Relaxed structures: Pnma NiSi(111) on R-3m Ba2PCl(0001)

4 cells of NiSi(111) on 8 of Ba2PCl(0001), with [1-10] along [41-50]; the film is strained by +2.6% and −4.0% in the plane and +0.9% along its normal. The learned potential PET-MAD placed the film on the substrate, for up to three pairs of terminations. DFT then relaxed up to 6 Å on each side of the interface, with the rest of the substrate held and the rest of the film rigid, and the same atoms of each slab alone.

The interface (48 Ba, 24 Cl, 80 Ni, 24 P and 80 Si atoms), relaxed in r2SCAN+rVV10:
256
Lattice="-2.3223 12.0669 0 -11.6114 -4.0223 0 0 0 50.4" pbc="T T F"
Cl -11.544 1.3 7.656
Cl -2.254 1.3 7.656
Cl -9.221 5.323 7.656
Cl -6.899 9.345 7.656
Ba -4.532 -0.069 9.372
Ba -11.499 3.953 9.372
Ba -2.21 3.953 9.372
Ba -9.177 7.975 9.372
Ba -9.393 0.057 9.523
Ba -0.104 0.057 9.523
Ba -7.071 4.08 9.523
Ba -4.748 8.102 9.523
P -6.978 -1.339 11.086
P -4.656 2.683 11.086
P -11.623 6.705 11.086
P -2.333 6.705 11.086
P -11.606 -1.347 11.202
P -9.284 2.676 11.202
P -6.962 6.698 11.202
P -4.64 10.72 11.202
Ba -9.247 -2.712 12.8
Ba -6.925 1.31 12.8
Ba -11.656 1.364 12.83
Ba -2.367 1.364 12.83
Ba -4.603 5.333 12.8
Ba -9.334 5.386 12.83
Ba -7.011 9.408 12.83
Ba -2.28 9.355 12.8
Cl -9.289 0 14.9
Cl -4.645 0 14.9
Cl 0 0 14.9
Cl -11.611 4.022 14.9
Cl -6.967 4.022 14.9
Cl -2.322 4.022 14.9
Cl -9.289 8.045 14.9
Cl -4.645 8.045 14.9
Ba -11.611 -1.341 16.936
Ba -6.967 -1.341 16.936
Ba -9.289 2.682 16.936
Ba -4.645 2.681 16.936
Ba -11.611 6.704 16.936
Ba -6.967 6.704 16.936
Ba -2.322 6.704 16.936
Ba -4.645 10.726 16.936
P -9.289 -2.681 18.621
P -11.611 1.341 18.621
P -6.967 1.341 18.621
P -2.322 1.341 18.621
P -9.289 5.363 18.621
P -4.645 5.363 18.621
P -6.967 9.385 18.621
P -2.322 9.385 18.621
Ba -9.289 0 20.306
Ba -4.645 0 20.306
Ba 0 0 20.306
Ba -11.611 4.022 20.306
Ba -6.967 4.022 20.306
Ba -2.322 4.022 20.306
Ba -9.289 8.045 20.306
Ba -4.645 8.045 20.306
Cl -11.611 -1.341 22.342
Cl -6.967 -1.341 22.342
Cl -9.289 2.682 22.342
Cl -4.645 2.681 22.342
Cl -11.611 6.704 22.342
Cl -6.967 6.704 22.342
Cl -2.322 6.704 22.342
Cl -4.645 10.726 22.342
Ba -9.344 -2.679 24.388
Ba -2.311 1.327 24.353
Ba -11.644 1.393 24.381
Ba -6.989 1.373 24.39
Ba -9.335 5.337 24.395
Ba -4.712 5.387 24.443
Ba -6.951 9.367 24.358
Ba -2.341 9.386 24.503
P -9.363 0.041 26.038
P -4.607 -0.003 25.975
P -2.358 4 25.979
P -9.317 8.025 25.982
P -7.04 4.033 26.099
P -0.018 0.007 26.175
P -11.621 4.04 26.156
P -4.694 8.085 26.17
Ba -6.959 -1.332 27.601
Ba -11.697 -1.294 27.738
Ba -4.686 2.638 27.785
Ba -2.346 6.562 27.809
Ba -7.105 6.73 27.844
Ba -9.302 2.703 27.889
Ba -11.53 6.79 27.876
Ba -4.717 10.779 27.859
Cl -4.818 5.37 29.074
Cl -7.013 1.184 29.214
Cl -2.248 9.296 29.182
Cl -9.306 -2.358 29.333
Si -6.004 -1.365 30.997
Si -0.866 3.797 31.009
Si -7.443 4.492 31.023
Ni -8.998 6.143 31.348
Si -2.004 9.88 31.288
Si -9.314 -1.37 31.448
Ni -7.769 0.325 31.354
Si -2.588 1.186 31.39
Si -10.496 4.465 31.388
Ni -2.687 5.153 31.437
Si -5.286 9.368 31.413
Si -9.039 2.382 31.52
Si -4.107 3.316 31.496
Ni -3.877 11.207 31.471
Ni -5.308 5.453 31.621
Si -3.791 7.165 31.563
Ni -4.012 -0.555 31.698
Ni -10.436 0.633 31.698
Si -9.848 8.142 31.673
Si -11.079 -3.834 31.831
Ni -11.587 6.663 31.774
Si -12.229 2.156 31.852
Si -6.937 7.106 31.852
Si -5.592 1.046 31.975
Ni -11.265 -1.638 32.541
Ni -6.123 3.274 32.594
Ni -12.443 4.364 32.6
Ni -7.256 9.328 32.608
Ni -7.494 -1.986 32.74
Ni -2.228 2.989 32.827
Ni -3.433 9.008 32.842
Ni -8.678 4.089 32.992
Si -7.706 0.358 33.585
Si -2.489 5.312 33.623
Si -8.897 6.357 33.599
Si -3.637 11.368 33.646
Ni -3.074 0.788 33.803
Ni -4.285 6.806 33.842
Si -4.607 -0.858 33.917
Si -11.006 0.178 33.922
Ni -9.496 1.837 33.861
Si -5.811 5.16 33.876
Ni -10.668 7.878 33.883
Si -9.429 -2.058 34.023
Si -4.19 2.946 34.048
Si -10.648 3.979 34.05
Si -12.147 6.195 33.982
Si -5.387 8.977 34.026
Ni -10.921 -3.73 34.195
Ni -12.116 2.311 34.219
Ni -6.893 7.328 34.206
Ni -5.702 1.311 34.263
Si -1.055 1.827 34.392
Si -7.483 2.826 34.445
Si -2.256 7.844 34.406
Si -8.653 8.874 34.404
Ni -6.571 -0.929 35.114
Ni -1.342 4.088 35.151
Ni -7.724 5.119 35.16
Ni -2.512 10.114 35.154
Ni -9.149 -0.254 35.393
Ni -3.939 4.763 35.397
Ni -10.303 5.778 35.417
Ni -5.091 10.792 35.403
Si -2.969 1 36.085
Si -9.363 2.01 36.123
Si -4.139 7.03 36.112
Si -10.516 8.051 36.134
Ni -9.953 -2.5 36.348
Ni -4.728 2.528 36.348
Ni -11.115 3.533 36.348
Ni -5.889 8.561 36.348
Si -6.202 0.882 36.512
Si -12.588 1.888 36.512
Si -7.363 6.915 36.512
Si -13.75 7.921 36.512
Si -4.735 -1.37 36.558
Si -11.122 -0.365 36.558
Si -5.896 4.663 36.558
Si -12.283 5.669 36.558
Ni -0.981 2.01 36.722
Ni -7.368 3.016 36.722
Ni -2.143 8.043 36.722
Ni -8.529 9.049 36.722
Si -7.964 -1.495 36.938
Si -2.739 3.533 36.938
Si -9.125 4.539 36.938
Si -3.9 9.566 36.938
Ni -1.805 -0.239 37.638
Ni -8.191 0.766 37.638
Ni -2.966 5.794 37.638
Ni -9.352 6.8 37.638
Ni -4.382 0.437 37.911
Ni -10.768 1.443 37.911
Ni -5.543 6.471 37.911
Ni -11.929 7.476 37.911
Si -9.85 -2.32 38.626
Si -4.624 2.708 38.626
Si -11.011 3.714 38.626
Si -5.785 8.742 38.626
Ni -5.222 -1.8 38.845
Ni -11.609 -0.794 38.845
Ni -6.383 4.233 38.845
Ni -12.77 5.239 38.845
Si -1.514 1.575 39.019
Si -7.9 2.581 39.019
Si -2.675 7.609 39.019
Si -9.062 8.614 39.019
Si -6.345 0.315 39.074
Si -1.12 5.343 39.074
Si -7.506 6.349 39.074
Si -2.281 11.377 39.074
Ni -7.866 -1.318 39.231
Ni -2.64 3.71 39.231
Ni -9.027 4.716 39.231
Ni -3.802 9.743 39.231
Si -3.209 -0.779 39.434
Si -9.596 0.227 39.434
Si -4.371 5.255 39.434
Si -10.757 6.26 39.434
Ni -3.463 1.492 40.186
Ni -9.849 2.498 40.186
Ni -4.624 7.526 40.186
Ni -11.01 8.531 40.186
Ni -11.272 -2.892 40.347
Ni -6.047 2.135 40.347
Ni -12.433 3.141 40.347
Ni -7.208 8.169 40.347
Si -5.123 -1.561 41.137
Si -11.509 -0.556 41.137
Si -6.284 4.472 41.137
Si -12.67 5.478 41.137
Ni -6.883 -0.016 41.312
Ni -1.657 5.012 41.312
Ni -8.044 6.017 41.312
Ni -2.819 11.045 41.312
Si -8.318 -1.722 41.622
Si -1.592 1.015 41.631
Si -7.978 2.021 41.631
Si -3.093 3.306 41.622
Si -9.479 4.311 41.622
Si -2.753 7.049 41.631
Si -9.139 8.054 41.631
Si -4.254 9.339 41.622
Ni -3.083 -0.663 41.666
Ni -9.469 0.343 41.666
Ni -4.244 5.37 41.666
Ni -10.63 6.376 41.666
Si -4.856 0.832 41.991
Si -11.242 1.837 41.991
Si -6.017 6.865 41.991
Si -12.403 7.871 41.991
Ni -10.339 -2.012 42.422
Ni -5.114 3.016 42.422
Ni -11.5 4.021 42.422
Ni -6.275 9.049 42.422
Ni -6.466 -2.185 42.77
Ni -1.241 2.843 42.77
Ni -7.627 3.849 42.77
Ni -2.402 8.877 42.77

The strained slab of Pnma NiSi(111) alone (80 Ni and 80 Si atoms), relaxed in r2SCAN+rVV10:
160
Lattice="-2.3223 12.0669 0 -11.6114 -4.0223 0 0 0 25.6" pbc="T T F"
Si -6.155 -1.205 6.946
Si -0.931 3.823 6.947
Si -7.317 4.828 6.946
Si -2.092 9.857 6.947
Ni -7.943 0.186 7.243
Ni -2.718 5.215 7.243
Ni -9.104 6.219 7.243
Ni -3.879 11.249 7.243
Si -9.379 -1.613 7.259
Si -2.691 1.206 7.335
Si -9.076 2.209 7.336
Si -4.153 3.416 7.259
Si -10.54 4.42 7.259
Si -3.852 7.239 7.335
Si -10.237 8.243 7.336
Si -5.314 9.449 7.259
Ni -4.103 -0.497 7.548
Ni -10.49 0.507 7.548
Ni -5.264 5.536 7.548
Ni -11.651 6.541 7.548
Si -5.798 1.146 7.686
Si -12.183 2.152 7.686
Si -6.959 7.179 7.686
Si -13.344 8.185 7.686
Ni -11.367 -1.684 8.41
Ni -6.141 3.344 8.409
Ni -12.528 4.35 8.41
Ni -7.302 9.377 8.409
Ni -7.538 -2.016 8.684
Ni -2.313 3.013 8.685
Ni -8.699 4.018 8.684
Ni -3.474 9.046 8.685
Si -7.775 0.314 9.44
Si -2.55 5.342 9.44
Si -8.936 6.347 9.44
Si -3.711 11.375 9.44
Ni -3.167 0.81 9.68
Ni -9.553 1.816 9.68
Ni -4.328 6.843 9.68
Ni -10.714 7.849 9.68
Si -4.687 -0.84 9.758
Si -11.074 0.166 9.759
Si -5.849 5.193 9.758
Si -12.235 6.199 9.758
Si -9.502 -2.061 9.859
Si -4.277 2.967 9.859
Si -10.664 3.973 9.859
Si -5.439 9.001 9.859
Ni -11.005 -3.711 10.049
Ni -5.78 1.317 10.049
Ni -12.166 2.323 10.049
Ni -6.941 7.35 10.049
Si -1.149 1.825 10.24
Si -7.535 2.831 10.24
Si -2.31 7.859 10.24
Si -8.696 8.864 10.24
Ni -6.633 -0.924 10.977
Ni -1.408 4.104 10.978
Ni -7.795 5.109 10.977
Ni -2.569 10.137 10.978
Ni -9.219 -0.256 11.23
Ni -3.994 4.772 11.23
Ni -10.38 5.778 11.23
Ni -5.155 10.806 11.23
Si -3.038 1.012 11.942
Si -9.424 2.017 11.943
Si -4.199 7.045 11.942
Si -10.586 8.051 11.943
Ni -10.019 -2.491 12.177
Ni -4.794 2.537 12.177
Ni -11.181 3.542 12.177
Ni -5.955 8.57 12.177
Si -6.268 0.891 12.341
Si -12.655 1.897 12.341
Si -7.429 6.925 12.341
Si -13.816 7.93 12.341
Si -4.801 -1.361 12.387
Si -11.188 -0.356 12.387
Si -5.962 4.672 12.387
Si -12.349 5.678 12.387
Ni -1.047 2.019 12.551
Ni -7.434 3.025 12.551
Ni -2.209 8.053 12.551
Ni -8.595 9.058 12.551
Si -8.03 -1.486 12.768
Si -2.805 3.542 12.768
Si -9.191 4.548 12.768
Si -3.966 9.575 12.768
Ni -1.871 -0.231 13.467
Ni -8.257 0.775 13.467
Ni -3.032 5.803 13.467
Ni -9.418 6.809 13.467
Ni -4.448 0.446 13.741
Ni -10.834 1.452 13.741
Ni -5.609 6.48 13.741
Ni -11.995 7.485 13.741
Si -9.915 -2.311 14.455
Si -4.69 2.717 14.455
Si -11.077 3.723 14.455
Si -5.851 8.751 14.455
Ni -5.288 -1.791 14.674
Ni -11.675 -0.785 14.674
Ni -6.45 4.242 14.674
Ni -12.836 5.248 14.674
Si -1.58 1.584 14.848
Si -7.966 2.59 14.848
Si -2.741 7.618 14.848
Si -9.128 8.623 14.848
Si -6.411 0.324 14.903
Si -1.186 5.352 14.903
Si -7.572 6.358 14.903
Si -2.347 11.386 14.903
Ni -7.932 -1.309 15.06
Ni -2.706 3.719 15.06
Ni -9.093 4.725 15.06
Ni -3.868 9.752 15.06
Si -3.275 -0.77 15.263
Si -9.662 0.236 15.263
Si -4.436 5.264 15.263
Si -10.823 6.269 15.263
Ni -3.529 1.502 16.015
Ni -9.915 2.507 16.015
Ni -4.69 7.535 16.015
Ni -11.076 8.54 16.015
Ni -11.338 -2.883 16.176
Ni -6.113 2.144 16.176
Ni -12.499 3.15 16.176
Ni -7.274 8.178 16.176
Si -5.189 -1.552 16.966
Si -11.575 -0.547 16.966
Si -6.35 4.481 16.966
Si -12.736 5.487 16.966
Ni -6.949 -0.007 17.142
Ni -1.724 5.021 17.142
Ni -8.11 6.026 17.142
Ni -2.885 11.054 17.142
Si -8.384 -1.713 17.452
Ni -3.149 -0.654 17.496
Ni -9.535 0.351 17.496
Si -1.658 1.024 17.46
Si -8.044 2.03 17.46
Si -3.159 3.315 17.452
Si -9.545 4.32 17.452
Ni -4.31 5.379 17.496
Ni -10.696 6.385 17.496
Si -2.819 7.058 17.46
Si -9.205 8.063 17.46
Si -4.32 9.348 17.452
Si -4.922 0.841 17.82
Si -11.308 1.847 17.82
Si -6.083 6.874 17.82
Si -12.469 7.88 17.82
Ni -10.405 -2.003 18.251
Ni -5.18 3.025 18.251
Ni -11.566 4.03 18.251
Ni -6.341 9.058 18.251
Ni -6.532 -2.176 18.599
Ni -1.307 2.852 18.599
Ni -7.693 3.858 18.599
Ni -2.468 8.886 18.599
